Relaxed crystal structures

Pt2Sn2SeS (P21), relaxed in r2SCAN:
{"group": "P2_1", "cell": {"a": 6.259, "b": 6.223, "c": 6.244, "beta": 90.71}, "sites": [["Pt", "2a", 0.2612, 0.006, -0.0009], ["Pt", "2a", 0.7432, 0, 0.4927], ["Sn", "2a", 0.8725, 0.6206, 0.6203], ["Sn", "2a", 0.1337, 0.6186, 0.1168], ["Se", "2a", 0.6253, 0.38, 0.3766], ["S", "2a", 0.3685, 0.3834, 0.8812]]}

Ti2Co2SnSe (P-4m2), relaxed in r2SCAN:
{"group": "P-4m2", "cell": {"a": 4.049, "c": 5.749}, "sites": [["Sn", "1a", 0, 0, 0], ["Se", "1c", 0.5, 0.5, 0.5], ["Ti", "1b", 0.5, 0.5, 0], ["Ti", "1d", 0, 0, 0.5], ["Co", "2g", 0, 0.5, 0.2699]]}

Zn2SnAs2Se (I-4m2), relaxed in r2SCAN:
{"group": "I-4m2", "cell": {"a": 4.127, "c": 17.229}, "sites": [["Sn", "2a", 0, 0, 0], ["As", "4f", 0, 0.5, 0.0933], ["Zn", "4e", 0, 0, 0.331], ["Se", "2d", 0, 0.5, 0.75]]}

Al4SnSb2Se (I-42m), relaxed in r2SCAN:
{"group": "I-42m", "cell": {"a": 6.081, "c": 12.197}, "sites": [["Sn", "2a", 0, 0, 0], ["Se", "2b", 0, 0, 0.5], ["Sb", "4d", 0, 0.5, 0.25], ["Al", "8i", 0.2542, 0.2542, 0.1216]]}

Zn2SnSi2As2Se (P-4m2), relaxed in r2SCAN:
{"group": "P-4m2", "cell": {"a": 4.037, "c": 11.45}, "sites": [["Sn", "1a", 0, 0, 0], ["Si", "2g", 0, 0.5, 0.1366], ["As", "2f", 0.5, 0.5, 0.2568], ["Zn", "2g", 0, 0.5, 0.6244], ["Se", "1d", 0, 0, 0.5]]}

Zn2Al2SnAs4Se (I-4m2), relaxed in r2SCAN:
{"group": "I-4m2", "cell": {"a": 4.096, "c": 28.558}, "sites": [["Sn", "2a", 0, 0, 0], ["As", "4f", 0, 0.5, 0.0569], ["Al", "4e", 0, 0, 0.3915], ["As", "4f", 0, 0.5, 0.8469], ["Zn", "4e", 0, 0, 0.2009], ["Se", "2c", 0, 0.5, 0.25]]}

Mg2SnAs2Se (I-4m2), relaxed in r2SCAN:
{"group": "I-4m2", "cell": {"a": 4.231, "c": 18.181}, "sites": [["Sn", "2a", 0, 0, 0], ["As", "4f", 0, 0.5, 0.086], ["Mg", "4e", 0, 0, 0.3317], ["Se", "2d", 0, 0.5, 0.75]]}

Mg4SnAs2Se3 (I-4m2), relaxed in r2SCAN:
{"group": "I-4m2", "cell": {"a": 4.222, "c": 30.051}, "sites": [["Sn", "2a", 0, 0, 0], ["As", "4f", 0, 0.5, 0.0521], ["Mg", "4e", 0, 0, 0.398], ["Se", "4f", 0, 0.5, 0.8485], ["Mg", "4e", 0, 0, 0.2008], ["Se", "2c", 0, 0.5, 0.25]]}
